Relaxed point defects in LiNb3O8 (P21/c)

Each is one defect in a periodic cell, named by the atoms that it adds and removes. Nearby atoms may have rearranged, and its site needn't be the most stable one. Unless it was free, the lattice is the bulk crystal's, which may come from another functional.

Zr in place of one Nb atom (Li8Nb23O64Zr, charge +2, atomic moments summing to 0.9 μB), loosely relaxed in r2SCAN:
96
Lattice="7.4916 -5.0249 0.0025 7.4916 5.0249 0.0025 2.9267 0 14.6363" pbc="T T T"
O 2.485 -0.428 0.539
O 9.96 -0.416 0.516
O 6.231 -2.112 0.679
O 6.194 2.933 0.679
Nb 5.332 1.298 1.099
Li 8.907 1.337 1.14
Nb 12.766 1.309 1.062
Li 8.899 -3.797 1.216
O 7.113 0.382 1.446
O 11.088 2.185 1.421
O 14.585 0.386 1.455
O 3.635 2.195 1.684
Nb 10.475 -1.089 2.184
O 8.613 -2.031 2.34
Nb 3.051 -1.13 2.328
O 4.795 -0.357 2.273
O 12.229 -0.334 2.29
O 8.604 2.982 2.258
Nb 6.911 -1.268 2.394
Nb 6.944 3.77 2.379
O 2.098 0.359 3.083
O 9.602 0.491 3.081
O 5.841 -2.895 3.163
O 5.913 2.136 3.164
O 10.68 2.98 4.12
O 6.89 -0.472 4.191
O 14.376 -0.426 4.194
O 9.983 -1.652 4.501
Nb 9.78 1.46 4.702
Nb 13.319 1.136 4.843
Nb 5.884 1.212 4.89
Zr 9.595 -3.952 4.96
O 11.608 0.435 5.029
O 4.165 0.551 4.991
O 8.01 2.094 5.04
O 7.803 -2.985 5.105
O 9.298 -0.801 5.293
O 5.637 2.809 5.903
O 5.476 -2.232 5.965
O 9.156 4.481 5.97
Li 3.704 -1.265 6.218
Nb 7.18 -1.457 6.251
Nb 7.405 3.718 6.327
Li 11.496 -1.297 6.352
O 6.674 0.343 6.598
O 13.974 0.308 6.665
O 10.173 1.838 6.689
O 10.272 -2.988 6.764
O 7.69 -2.049 7.924
O 3.91 -0.384 8.011
O 11.393 -0.398 8.045
O 7.664 2.949 7.979
Nb 10.496 -3.776 8.419
Nb 10.477 1.237 8.432
Li 6.701 1.235 8.507
Li 14.15 1.249 8.545
O 8.776 -4.659 8.776
O 12.31 -2.879 8.787
O 8.781 0.345 8.766
O 12.285 2.147 8.753
O 9.95 -2.154 9.632
O 6.305 -0.477 9.605
O 13.795 -0.468 9.628
O 9.943 2.871 9.606
Nb 4.636 -1.247 9.724
Nb 12.129 -1.245 9.731
Nb 8.278 -1.229 9.813
Nb 8.281 3.825 9.813
O 7.288 -2.877 10.479
O 3.56 0.375 10.467
O 11.046 0.382 10.473
O 7.284 2.163 10.514
O 12.059 -2.119 11.531
O 8.333 -0.355 11.497
O 15.834 -0.356 11.506
O 12.064 2.91 11.504
Nb 10.975 -3.794 12.228
Nb 7.362 1.291 12.167
Nb 10.988 1.279 12.224
Nb 14.845 1.298 12.17
O 9.332 -2.972 12.349
O 5.674 0.377 12.344
O 13.168 0.376 12.329
O 9.324 2.059 12.36
O 6.861 -2.12 13.184
O 14.332 -2.126 13.221
O 3.318 -0.369 13.213
O 10.811 -0.345 13.211
Nb 12.59 -1.325 13.42
Li 8.96 -1.221 13.44
Li 8.941 3.803 13.436
Nb 5.143 -1.278 13.508
O 11.734 2.139 13.943
O 11.723 -2.898 13.965
O 15.444 0.51 14.049
O 7.941 0.537 14.086

Zr in place of one Nb atom (Li16Nb47O128Zr, charge -1), relaxed in r2SCAN:
192
Lattice="7.4916 -10.0498 0.0025 7.4916 10.0498 0.0025 2.9267 0 14.6363" pbc="T T T"
O 9.947 -5.492 0.593
O 2.488 -0.497 0.577
O 9.96 -0.481 0.602
O 9.958 4.544 0.6
O 6.177 -7.16 0.693
O 6.185 -2.139 0.682
O 6.182 2.896 0.684
O 6.183 7.931 0.691
Nb 5.243 -3.746 1.082
Nb 5.293 1.261 1.075
Nb 12.781 1.257 1.086
Nb 5.302 6.296 1.071
Li 8.941 -3.791 1.196
Li 1.48 1.209 1.22
Li 8.956 1.233 1.194
Li 8.969 6.263 1.189
O 7.077 -4.674 1.446
O 3.557 -2.89 1.434
O 7.096 0.36 1.433
O 14.579 0.358 1.443
O 3.58 2.141 1.447
O 7.098 5.391 1.431
O 11.066 -2.893 1.456
O 11.053 2.125 1.454
O 8.589 -7.066 2.313
O 4.727 -5.406 2.28
O 8.58 -2.039 2.28
O 4.754 -0.39 2.266
O 12.228 -0.383 2.291
O 8.578 2.986 2.277
O 4.746 4.657 2.273
O 8.575 7.976 2.275
Nb 6.907 -6.288 2.422
Nb 6.897 -1.274 2.407
Nb 14.414 -1.266 2.438
Nb 6.905 3.763 2.415
Nb 10.564 -6.33 2.481
Nb 3.046 -1.259 2.504
Nb 10.559 -1.32 2.482
Nb 10.555 3.703 2.48
O 5.842 -2.9 3.146
O 13.349 -2.895 3.15
O 2.086 0.317 3.061
O 5.86 2.12 3.141
O 9.576 -4.653 3.159
O 9.583 0.359 3.16
O 13.323 2.127 3.155
O 9.57 5.379 3.158
O 6.841 -5.404 4.177
O 3.126 -2.163 4.161
O 10.619 -2.149 4.169
O 6.867 -0.393 4.171
O 14.369 -0.37 4.185
O 3.183 2.937 4.158
O 10.613 2.875 4.166
O 6.861 4.634 4.173
Zr 2.15 1.232 4.846
Nb 9.633 6.228 4.834
Nb 5.788 -3.782 4.916
Nb 9.64 -3.83 4.851
Nb 5.812 1.239 4.904
Nb 9.654 1.184 4.851
Nb 13.305 1.287 4.939
Nb 5.804 6.286 4.919
O 7.973 -2.89 5.042
O 4.158 0.453 5.029
O 7.985 2.132 5.046
O 11.606 5.495 5.038
O 7.961 7.154 5.048
O 7.868 -7.865 5.071
O 11.616 -4.538 5.051
O 11.623 0.488 5.052
O 9.123 -5.397 5.881
O 5.613 -2.142 5.882
O 13.1 -2.149 5.879
O 1.646 -0.44 5.911
O 9.142 -0.389 5.874
O 5.629 2.87 5.887
O 13.052 2.899 5.923
O 9.142 4.645 5.87
Li 11.253 -6.301 6.119
Li 3.716 -1.269 6.121
Li 11.25 -1.273 6.133
Li 11.214 3.759 6.138
Nb 7.424 3.771 6.247
Nb 7.408 -6.288 6.251
Nb 7.414 -1.255 6.251
Nb 14.937 -1.23 6.258
O 6.513 -4.629 6.625
O 6.541 0.384 6.639
O 6.532 5.406 6.634
O 10.235 -2.987 6.731
O 14.002 0.383 6.654
O 10.232 2.034 6.733
O 10.235 7.045 6.722
O 10.238 -7.989 6.754
O 7.661 -7.038 7.927
O 7.673 -2.017 7.918
O 7.677 3.013 7.919
O 7.66 8.034 7.93
O 11.385 -5.392 8.006
O 3.891 -0.368 8.002
O 11.38 -0.369 8.006
O 11.379 4.653 8.005
Nb 10.494 -3.757 8.388
Nb 3.001 1.269 8.39
Nb 10.492 1.267 8.391
Nb 10.493 6.292 8.385
Li 6.67 -3.734 8.494
Li 6.676 1.295 8.503
Li 14.16 1.293 8.51
Li 6.671 6.321 8.498
O 4.803 -2.86 8.748
O 8.774 -4.631 8.77
O 12.296 -2.859 8.755
O 8.774 0.394 8.774
O 16.262 0.399 8.779
O 4.807 2.164 8.759
O 12.295 2.164 8.76
O 8.773 5.423 8.771
O 9.944 -7.139 9.603
O 6.29 -5.478 9.601
O 9.944 -2.118 9.6
O 6.292 -0.459 9.596
O 13.78 -0.454 9.607
O 9.942 2.908 9.601
O 6.293 4.569 9.597
O 9.942 7.933 9.593
Nb 12.109 -6.254 9.733
Nb 4.615 -1.229 9.725
Nb 12.107 -1.229 9.732
Nb 12.109 3.797 9.732
Nb 8.269 -6.213 9.788
Nb 8.268 -1.191 9.795
Nb 15.758 -1.189 9.786
Nb 8.269 3.841 9.791
O 11.058 -4.618 10.472
O 7.302 -2.863 10.481
O 14.788 -2.859 10.489
O 3.568 0.403 10.472
O 11.056 0.405 10.473
O 7.299 2.167 10.481
O 14.79 2.166 10.488
O 11.055 5.428 10.468
O 8.331 -5.376 11.481
O 4.568 -2.112 11.486
O 12.061 -2.107 11.495
O 8.33 -0.346 11.481
O 15.816 -0.349 11.482
O 4.568 2.918 11.494
O 12.062 2.917 11.495
O 8.33 4.68 11.481
Nb 7.361 -3.708 12.172
Nb 11.011 -3.743 12.235
Nb 3.52 1.281 12.235
Nb 7.358 1.329 12.172
Nb 11.011 1.284 12.235
Nb 14.853 1.32 12.173
Nb 11.008 6.306 12.231
Nb 7.357 6.351 12.172
O 9.336 -7.997 12.37
O 13.176 -4.63 12.367
O 9.337 -2.971 12.363
O 5.687 0.395 12.361
O 13.176 0.396 12.37
O 9.336 2.057 12.364
O 13.175 5.417 12.364
O 9.336 7.083 12.364
O 10.82 -5.375 13.209
O 6.86 -2.117 13.179
O 14.345 -2.116 13.197
O 3.334 -0.351 13.206
O 10.823 -0.348 13.212
O 6.854 2.91 13.191
O 14.345 2.907 13.194
O 10.823 4.675 13.208
Li 8.952 -6.242 13.468
Li 8.955 -1.221 13.46
Li 16.448 -1.216 13.464
Li 8.956 3.807 13.46
Nb 12.622 -6.272 13.58
Nb 5.139 -1.254 13.564
Nb 12.625 -1.246 13.579
Nb 12.628 3.778 13.576
O 11.739 -7.912 13.966
O 7.95 -4.524 14.043
O 11.737 -2.882 13.963
O 7.96 0.5 14.042
O 11.738 2.142 13.962
O 7.962 5.528 14.043
O 11.739 7.161 13.955
O 15.447 0.5 14.051

W in place of one Nb atom (Li8Nb23O64W, charge +1), loosely relaxed in r2SCAN:
96
Lattice="7.4916 -5.0249 0.0025 7.4916 5.0249 0.0025 2.9267 0 14.6363" pbc="T T T"
O 2.459 -0.495 0.606
O 9.94 -0.495 0.614
O 6.173 -2.128 0.7
O 6.178 2.895 0.689
Nb 5.291 1.251 1.063
Nb 12.764 1.255 1.063
Li 8.956 -3.794 1.175
Li 8.95 1.228 1.181
O 14.577 0.368 1.442
O 7.085 0.356 1.466
O 3.571 2.121 1.451
O 11.053 2.131 1.459
O 8.575 -2.059 2.298
O 4.728 -0.372 2.289
O 12.217 -0.371 2.279
O 8.568 2.976 2.291
Nb 6.907 -1.289 2.413
Nb 6.905 3.76 2.391
Nb 3.06 -1.3 2.451
Nb 10.56 -1.329 2.473
O 5.843 -2.905 3.171
O 9.571 0.34 3.186
O 2.081 0.355 3.174
O 5.836 2.126 3.153
O 10.616 -2.16 4.168
O 6.851 -0.42 4.211
O 14.331 -0.393 4.181
O 10.592 2.86 4.161
Nb 9.645 1.233 4.832
Nb 9.647 -3.829 4.863
Nb 5.791 1.246 4.874
Nb 13.285 1.2 4.903
O 4.124 0.458 5.032
O 7.977 -2.841 5.08
O 11.607 0.448 5.055
O 7.951 2.108 5.057
O 5.674 -2.143 5.885
O 9.028 -0.426 5.864
O 5.621 2.83 5.91
O 9.126 4.635 5.871
Li 3.751 -1.296 6.145
W 7.396 -1.253 6.197
Li 11.251 -1.308 6.155
Nb 7.415 3.764 6.267
O 6.536 0.295 6.639
O 14.012 0.377 6.641
O 10.258 -3.015 6.723
O 10.236 1.986 6.714
O 7.675 -1.973 7.792
O 7.674 2.994 7.92
O 3.897 -0.389 8.001
O 11.379 -0.389 8.006
Nb 10.505 -3.773 8.395
Nb 10.495 1.246 8.399
Li 6.677 1.287 8.533
Li 14.163 1.283 8.503
O 12.297 2.154 8.743
O 8.774 -4.639 8.754
O 12.299 -2.871 8.76
O 8.773 0.384 8.762
O 9.921 -2.139 9.582
O 6.317 -0.483 9.576
O 13.793 -0.467 9.604
O 9.943 2.886 9.597
Nb 4.632 -1.245 9.722
Nb 12.121 -1.237 9.733
Nb 8.282 -1.165 9.832
Nb 8.286 3.839 9.796
O 7.291 -2.859 10.441
O 3.577 0.387 10.461
O 11.058 0.392 10.464
O 7.297 2.162 10.479
O 12.06 -2.118 11.492
O 8.366 -0.343 11.493
O 15.835 -0.343 11.48
O 12.069 2.904 11.486
Nb 14.839 1.33 12.142
Nb 11.003 -3.744 12.217
Nb 11.004 1.284 12.221
Nb 7.349 1.352 12.177
O 9.33 -2.973 12.342
O 5.706 0.376 12.353
O 13.186 0.377 12.357
O 9.335 2.06 12.358
O 6.855 -2.124 13.18
O 14.345 -2.114 13.204
O 3.344 -0.349 13.2
O 10.825 -0.345 13.209
Li 8.964 3.812 13.447
Li 8.964 -1.23 13.454
Nb 5.135 -1.253 13.56
Nb 12.61 -1.245 13.576
O 11.736 -2.89 13.948
O 11.741 2.137 13.948
O 7.967 0.488 14.042
O 15.447 0.505 14.037

W in place of one Nb atom (Li8Nb23O64W, charge -1, atomic moments summing to 1.9 μB), loosely relaxed in r2SCAN:
96
Lattice="7.4916 -5.0249 0.0025 7.4916 5.0249 0.0025 2.9267 0 14.6363" pbc="T T T"
O 2.444 -0.489 0.606
O 9.951 -0.49 0.578
O 6.17 -2.123 0.679
O 6.175 2.9 0.684
Nb 5.273 1.256 1.086
Nb 12.762 1.269 1.085
Li 8.952 -3.778 1.188
Li 8.952 1.238 1.203
O 7.097 0.366 1.438
O 14.59 0.371 1.443
O 3.571 2.113 1.439
O 11.068 2.129 1.47
O 8.562 -2.051 2.253
O 4.738 -0.376 2.274
O 12.242 -0.369 2.278
O 8.569 2.99 2.285
Nb 6.901 -1.268 2.404
Nb 10.538 -1.287 2.438
Nb 6.886 3.76 2.396
Nb 3.035 -1.278 2.493
O 5.845 2.119 3.149
O 5.861 -2.906 3.151
O 9.571 0.363 3.173
O 2.131 0.356 3.251
O 10.531 -2.199 4.11
O 6.85 -0.4 4.177
O 14.332 -0.402 4.178
O 10.622 2.868 4.18
Nb 9.644 1.218 4.846
W 9.698 -3.776 4.891
Nb 5.799 1.246 4.915
Nb 13.293 1.222 4.908
O 11.618 0.445 5.031
O 7.955 2.126 5.049
O 8.022 -2.922 5.064
O 4.108 0.482 5.057
O 9.092 4.666 5.847
O 5.631 -2.163 5.875
O 9.146 -0.393 5.873
O 5.595 2.869 5.881
Li 3.757 -1.294 6.122
Li 11.222 -1.272 6.122
Nb 7.428 -1.259 6.23
Nb 7.43 3.789 6.227
O 6.534 0.378 6.637
O 13.997 0.383 6.643
O 10.232 -3.052 6.707
O 10.253 2.021 6.731
O 7.675 -2.016 7.919
O 7.685 3.018 7.923
O 3.906 -0.39 8.002
O 11.384 -0.389 8.006
Nb 10.511 -3.78 8.408
Nb 10.494 1.248 8.394
Li 6.687 1.282 8.502
Li 14.17 1.285 8.503
O 8.8 -4.637 8.792
O 12.313 -2.87 8.757
O 8.781 0.389 8.767
O 12.307 2.147 8.761
O 9.956 -2.134 9.593
O 6.294 -0.46 9.606
O 13.783 -0.451 9.603
O 9.956 2.885 9.601
Nb 4.629 -1.248 9.728
Nb 12.118 -1.236 9.729
Nb 8.27 -1.216 9.781
Nb 8.265 3.799 9.765
O 7.303 -2.867 10.484
O 3.574 0.391 10.459
O 11.06 0.392 10.469
O 7.306 2.153 10.489
O 12.06 -2.123 11.489
O 8.326 -0.357 11.467
O 15.804 -0.355 11.469
O 12.064 2.904 11.497
Nb 11.003 -3.76 12.232
Nb 7.358 1.297 12.182
Nb 11.003 1.276 12.231
Nb 14.857 1.288 12.168
O 9.336 -2.971 12.353
O 5.679 0.371 12.363
O 13.168 0.378 12.36
O 9.335 2.057 12.358
O 6.843 -2.128 13.189
O 14.332 -2.125 13.181
O 3.324 -0.365 13.192
O 10.81 -0.36 13.193
Li 8.943 -1.232 13.449
Li 8.946 3.795 13.452
Nb 5.141 -1.266 13.572
Nb 12.616 -1.262 13.551
O 11.73 -2.902 13.947
O 7.952 0.493 14.036
O 15.449 0.499 14.041
O 11.733 2.126 13.959

W in place of one Nb atom (Li8Nb23O64W, atomic moments summing to 1 μB), loosely relaxed in r2SCAN:
96
Lattice="7.4916 -5.0249 0.0025 7.4916 5.0249 0.0025 2.9267 0 14.6363" pbc="T T T"
O 2.444 -0.487 0.613
O 9.948 -0.493 0.596
O 6.169 -2.13 0.68
O 6.17 2.894 0.687
Nb 12.799 1.249 1.071
Nb 5.28 1.254 1.075
Li 8.954 -3.784 1.17
Li 8.939 1.226 1.185
O 7.082 0.364 1.438
O 14.588 0.358 1.442
O 3.559 2.119 1.453
O 11.069 2.122 1.464
O 8.56 -2.052 2.259
O 4.729 -0.379 2.279
O 12.233 -0.374 2.285
O 8.576 2.997 2.299
Nb 6.901 -1.274 2.412
Nb 6.888 3.746 2.418
Nb 3.066 -1.334 2.47
Nb 10.545 -1.306 2.454
O 5.861 -2.905 3.152
O 2.138 0.373 3.243
O 9.574 0.357 3.164
O 5.847 2.119 3.155
O 10.515 -2.174 4.136
O 6.856 -0.398 4.176
O 14.334 -0.396 4.174
O 10.619 2.864 4.168
W 9.682 -3.816 4.864
Nb 5.804 1.235 4.921
Nb 9.633 1.199 4.851
Nb 13.29 1.222 4.904
O 4.107 0.49 5.045
O 11.616 0.451 5.034
O 7.966 2.135 5.049
O 8.03 -2.926 5.081
O 9.096 4.66 5.829
O 5.634 -2.163 5.87
O 9.145 -0.385 5.879
O 5.606 2.868 5.883
Li 3.76 -1.297 6.126
Li 11.217 -1.279 6.133
Nb 7.426 -1.271 6.24
Nb 7.411 3.786 6.249
O 6.536 0.372 6.636
O 14.001 0.382 6.647
O 10.232 -3.043 6.687
O 10.253 2.024 6.722
O 7.677 -2.017 7.922
O 7.684 3.014 7.926
O 3.896 -0.386 8.001
O 11.381 -0.382 8.006
Nb 10.507 -3.776 8.383
Nb 10.498 1.26 8.389
Li 6.681 1.289 8.51
Li 14.169 1.292 8.513
O 12.298 -2.866 8.746
O 8.792 -4.638 8.772
O 8.781 0.389 8.77
O 12.299 2.157 8.758
O 9.943 -2.141 9.589
O 6.297 -0.46 9.605
O 13.786 -0.457 9.604
O 9.946 2.886 9.604
Nb 4.63 -1.24 9.735
Nb 12.117 -1.233 9.728
Nb 8.28 -1.196 9.787
Nb 8.276 3.824 9.781
O 7.292 -2.862 10.479
O 3.569 0.394 10.455
O 11.06 0.391 10.469
O 7.294 2.158 10.481
O 12.061 -2.122 11.488
O 8.335 -0.353 11.477
O 15.819 -0.348 11.475
O 12.065 2.905 11.497
Nb 11.001 -3.75 12.222
Nb 7.351 1.312 12.165
Nb 11.003 1.277 12.227
Nb 14.845 1.314 12.164
O 9.332 -2.97 12.35
O 5.687 0.372 12.361
O 13.178 0.376 12.363
O 9.332 2.052 12.354
O 6.845 -2.129 13.196
O 14.339 -2.128 13.191
O 3.332 -0.356 13.196
O 10.822 -0.355 13.201
Li 8.952 -1.224 13.445
Li 8.951 3.797 13.44
Nb 5.131 -1.257 13.577
Nb 12.62 -1.26 13.563
O 11.733 -2.897 13.946
O 7.956 0.494 14.041
O 15.456 0.493 14.04
O 11.733 2.132 13.958

W in place of one Nb atom (Li8Nb23O64W, charge -3), loosely relaxed in r2SCAN:
96
Lattice="7.4916 -5.0249 0.0025 7.4916 5.0249 0.0025 2.9267 0 14.6363" pbc="T T T"
O 2.446 -0.498 0.596
O 9.943 -0.505 0.581
O 6.176 -2.132 0.678
O 6.177 2.896 0.685
Nb 5.259 1.253 1.119
Nb 12.743 1.266 1.11
Li 8.958 -3.767 1.193
Li 8.95 1.25 1.201
O 7.114 0.369 1.449
O 14.614 0.372 1.461
O 3.572 2.111 1.454
O 11.078 2.108 1.482
O 8.553 -2.062 2.263
O 4.748 -0.387 2.263
O 12.266 -0.391 2.285
O 8.557 2.968 2.282
Nb 6.888 -1.269 2.39
Nb 10.509 -1.251 2.43
Nb 6.874 3.76 2.384
Nb 2.988 -1.238 2.472
O 5.855 -2.917 3.15
O 9.585 0.359 3.187
O 5.843 2.106 3.157
O 2.167 0.346 3.291
O 10.504 -2.211 4.103
O 6.84 -0.414 4.18
O 14.333 -0.408 4.184
O 10.606 2.868 4.182
W 9.714 -3.746 4.938
Nb 5.811 1.242 4.937
Nb 13.299 1.228 4.917
Nb 9.678 1.259 4.864
O 11.628 0.429 5.041
O 8.004 -2.93 5.051
O 4.105 0.485 5.064
O 7.941 2.116 5.05
O 9.096 4.677 5.845
O 5.616 -2.159 5.872
O 9.135 -0.399 5.877
O 5.575 2.876 5.88
Li 3.734 -1.279 6.115
Li 11.22 -1.259 6.133
Nb 7.441 -1.258 6.216
Nb 7.43 3.789 6.202
O 6.531 0.377 6.644
O 14.006 0.388 6.648
O 10.215 -3.064 6.733
O 10.257 2.013 6.738
O 7.667 -2.022 7.913
O 7.69 3.009 7.902
O 3.913 -0.402 7.997
O 11.391 -0.399 8
Nb 10.477 1.232 8.42
Nb 10.501 -3.787 8.454
Li 6.701 1.265 8.514
Li 14.173 1.264 8.514
O 8.813 -4.645 8.809
O 12.341 -2.881 8.768
O 8.787 0.383 8.769
O 12.326 2.128 8.766
O 9.973 -2.122 9.594
O 6.286 -0.461 9.599
O 13.778 -0.452 9.594
O 9.976 2.875 9.599
Nb 4.617 -1.261 9.708
Nb 12.115 -1.251 9.718
Nb 8.239 3.748 9.74
Nb 8.236 -1.27 9.777
O 7.315 -2.882 10.493
O 3.583 0.388 10.466
O 11.062 0.393 10.466
O 7.322 2.142 10.512
O 12.053 -2.122 11.494
O 8.304 -0.365 11.457
O 15.777 -0.367 11.455
O 12.058 2.902 11.499
Nb 14.888 1.234 12.189
Nb 7.378 1.254 12.205
Nb 11.007 1.265 12.239
Nb 11.008 -3.77 12.252
O 9.34 -2.968 12.366
O 5.658 0.372 12.374
O 13.149 0.38 12.37
O 9.339 2.056 12.364
O 6.83 -2.123 13.185
O 14.317 -2.127 13.181
O 3.298 -0.378 13.192
O 10.786 -0.371 13.19
Li 8.934 3.775 13.447
Nb 5.147 -1.282 13.547
Nb 12.62 -1.267 13.53
Li 8.931 -1.249 13.452
O 11.719 -2.911 13.957
O 11.721 2.116 13.965
O 7.958 0.498 14.051
O 15.443 0.488 14.054

W in place of one Nb atom (Li8Nb23O64W, charge -2, atomic moments summing to 2.9 μB), loosely relaxed in r2SCAN:
96
Lattice="7.4916 -5.0249 0.0025 7.4916 5.0249 0.0025 2.9267 0 14.6363" pbc="T T T"
O 2.448 -0.484 0.594
O 9.949 -0.494 0.572
O 6.179 -2.126 0.676
O 6.176 2.901 0.687
Nb 5.271 1.254 1.098
Nb 12.755 1.276 1.095
Li 8.95 -3.773 1.186
Li 8.955 1.241 1.201
O 7.109 0.363 1.434
O 3.574 2.107 1.44
O 14.601 0.367 1.451
O 11.075 2.114 1.473
O 8.563 -2.058 2.253
O 4.749 -0.379 2.26
O 12.247 -0.371 2.281
O 8.562 2.967 2.281
Nb 6.902 -1.266 2.404
Nb 10.536 -1.279 2.435
Nb 6.887 3.759 2.396
Nb 3.014 -1.252 2.479
O 5.858 -2.906 3.145
O 5.846 2.111 3.147
O 9.571 0.36 3.184
O 2.165 0.355 3.276
O 10.529 -2.191 4.117
O 6.858 -0.399 4.176
O 14.335 -0.401 4.18
O 10.609 2.875 4.183
Nb 9.663 1.246 4.839
W 9.71 -3.75 4.913
Nb 5.801 1.245 4.928
Nb 13.304 1.239 4.916
O 11.629 0.453 5.039
O 7.984 -2.906 5.062
O 4.118 0.479 5.061
O 7.952 2.131 5.054
O 5.621 -2.151 5.877
O 9.148 -0.38 5.881
O 5.589 2.874 5.88
O 9.089 4.673 5.852
Li 3.755 -1.284 6.113
Li 11.237 -1.25 6.13
Nb 7.451 -1.261 6.216
Nb 7.436 3.794 6.218
O 6.531 0.373 6.633
O 13.992 0.384 6.649
O 10.229 -3.046 6.714
O 10.259 2.027 6.736
O 7.675 -2.015 7.919
O 7.674 3.014 7.918
O 3.907 -0.397 8.001
O 11.387 -0.391 8.001
Nb 10.503 -3.78 8.423
Nb 10.483 1.242 8.399
Li 6.69 1.271 8.496
Li 14.171 1.277 8.502
O 8.8 -4.641 8.794
O 12.323 -2.874 8.76
O 8.784 0.389 8.769
O 12.315 2.137 8.762
O 9.962 -2.129 9.588
O 6.288 -0.452 9.596
O 13.778 -0.453 9.602
O 9.964 2.882 9.596
Nb 4.627 -1.253 9.711
Nb 12.114 -1.242 9.722
Nb 8.253 -1.24 9.781
Nb 8.257 3.78 9.755
O 7.309 -2.875 10.486
O 3.573 0.39 10.459
O 11.058 0.393 10.466
O 7.317 2.146 10.497
O 12.058 -2.124 11.488
O 8.314 -0.36 11.465
O 15.795 -0.354 11.456
O 12.059 2.907 11.495
Nb 11.002 -3.765 12.233
Nb 7.365 1.281 12.191
Nb 11.004 1.277 12.229
Nb 14.863 1.269 12.183
O 9.338 -2.968 12.354
O 5.667 0.376 12.364
O 13.159 0.375 12.36
O 9.337 2.063 12.358
O 6.839 -2.121 13.185
O 14.325 -2.126 13.178
O 3.312 -0.367 13.192
O 10.801 -0.361 13.187
Nb 12.614 -1.264 13.544
Li 8.939 -1.238 13.45
Li 8.941 3.79 13.453
Nb 5.143 -1.27 13.56
O 11.723 -2.902 13.95
O 7.957 0.495 14.033
O 15.447 0.497 14.044
O 11.73 2.123 13.955

As in place of one O atom (AsLi8Nb24O63, charge -1), loosely relaxed in r2SCAN:
96
Lattice="7.4916 -5.0249 0.0025 7.4916 5.0249 0.0025 2.9267 0 14.6363" pbc="T T T"
O 6.221 -2.103 0.605
O 2.481 -0.479 0.586
O 9.99 -0.476 0.579
O 6.179 2.893 0.649
Nb 5.277 1.244 1.061
Nb 12.819 1.323 1.066
Li 9.006 -3.802 1.219
Li 8.979 1.209 1.202
O 7.095 0.371 1.37
O 14.612 0.355 1.411
O 3.578 2.145 1.41
O 11.081 2.132 1.408
O 8.627 -2.072 2.24
O 8.603 2.951 2.222
O 4.744 -0.366 2.265
O 12.258 -0.346 2.266
Nb 6.932 3.727 2.329
Nb 6.973 -1.26 2.372
Nb 3.078 -1.332 2.492
Nb 10.598 -1.302 2.486
O 5.891 -2.836 3.015
O 2.074 0.321 3.116
O 9.537 0.317 3.08
O 5.848 2.114 3.089
O 10.656 -2.183 4.135
O 6.922 -0.381 4.108
O 14.346 -0.447 4.134
O 10.605 2.817 4.128
Nb 13.23 1.118 4.741
Nb 9.64 -3.867 4.824
Nb 9.594 1.063 4.839
Nb 5.791 1.192 4.836
O 11.531 0.362 4.903
O 7.971 2.064 4.921
O 7.999 -2.905 4.986
O 4.116 0.418 4.996
O 5.579 -2.084 5.652
O 5.606 2.759 5.85
O 9.076 -0.457 5.852
O 9.143 4.655 5.864
Li 3.744 -1.319 6.041
Li 11.258 -1.336 6.098
Nb 7.289 -1.355 6.218
Nb 7.455 3.655 6.212
O 6.518 0.343 6.587
O 10.245 -3.004 6.712
O 10.242 1.985 6.689
As 13.769 0.53 7.018
O 7.707 2.97 7.948
O 7.604 -1.959 7.974
O 3.892 -0.375 8.014
O 11.361 -0.37 8.03
Nb 10.496 -3.757 8.377
Nb 10.502 1.295 8.387
Li 6.661 1.286 8.452
O 8.803 -4.611 8.838
O 12.293 -2.856 8.763
O 8.79 0.43 8.779
O 12.271 2.198 8.831
Li 14.129 1.467 9.105
O 9.943 -2.111 9.591
O 6.288 -0.422 9.643
O 9.94 2.904 9.62
O 13.764 -0.462 9.72
Nb 4.605 -1.171 9.78
Nb 8.286 -1.151 9.776
Nb 12.087 -1.245 9.771
Nb 8.263 3.824 9.78
O 3.56 0.423 10.49
O 11.054 0.395 10.491
O 7.295 2.158 10.494
O 7.347 -2.801 10.589
O 12.058 -2.127 11.515
O 8.352 -0.324 11.483
O 15.831 -0.349 11.488
O 12.064 2.914 11.512
Nb 7.353 1.312 12.17
Nb 11.005 1.286 12.248
Nb 14.882 1.286 12.243
Nb 11.011 -3.755 12.281
O 9.361 -2.951 12.392
O 5.684 0.373 12.368
O 13.19 0.393 12.383
O 9.338 2.063 12.368
O 6.869 -2.13 13.233
O 14.353 -2.118 13.188
O 3.332 -0.367 13.22
O 10.836 -0.354 13.209
Li 8.965 -1.201 13.429
Li 8.96 3.788 13.45
Nb 5.156 -1.265 13.583
Nb 12.637 -1.255 13.579
O 11.757 -2.898 13.979
O 7.954 0.486 14.024
O 15.497 0.478 14.046
O 11.742 2.129 13.967
